Relaxed point defects in AgPd7As2 (I4/mmm)

Each is one defect in a periodic cell, named by the atoms that it adds and removes. Nearby atoms may have rearranged, and its site needn't be the most stable one. Unless it was free, the lattice is the bulk crystal's, which may come from another functional.

One interstitial H atom (Ag4As8HPd28), relaxed in r2SCAN with the lattice free:
41
Lattice="-8.0528 0.0085 0.005 -8.0444 -8.0648 -0.0005 -26.1716 -6.0207 10.0258" pbc="T T T"
Ag -16.08 -8.065 0.021
Ag -12.068 -7.979 0.019
Pd -14.097 -6.041 0.02
Pd -10.024 -6.045 0.015
Ag -12.071 -4.106 0.019
Ag -8.032 -4.02 0.017
Pd -10.076 -2.008 0.019
Pd -6.002 -2.012 0.017
Pd -14.078 -8.054 2.043
Pd -18.086 -8.05 2.036
Pd -16.085 -6.04 2.025
Pd -12.06 -6.043 2.045
Pd -14.085 -4.029 2.042
Pd -10.039 -4.034 2.033
Pd -12.067 -2.011 2.027
Pd -8.033 -2.013 2.01
As -22.123 -10.068 3.442
As -18.081 -10.075 3.432
As -18.093 -6.039 3.444
As -14.076 -6.044 3.448
Pd -28.158 -10.057 5.013
Pd -24.131 -10.062 5.022
Pd -26.153 -8.046 5.029
Pd -24.138 -6.023 5.032
Pd -20.114 -6.028 5.031
Pd -22.13 -4.012 5.033
Pd -18.105 -4.016 5.026
Pd -22.125 -8.05 5.058
As -28.152 -8.038 6.615
As -24.158 -8.039 6.615
As -24.154 -4.001 6.616
As -20.116 -4.005 6.612
Pd -34.206 -12.067 8.038
Pd -30.179 -12.07 8.011
Pd -32.208 -10.055 8.021
Pd -28.158 -10.059 8.016
Pd -30.185 -8.031 8.025
Pd -26.154 -8.036 8.047
Pd -28.162 -6.013 8.019
Pd -24.159 -6.016 8.021
H -29.97 -8.034 9.934
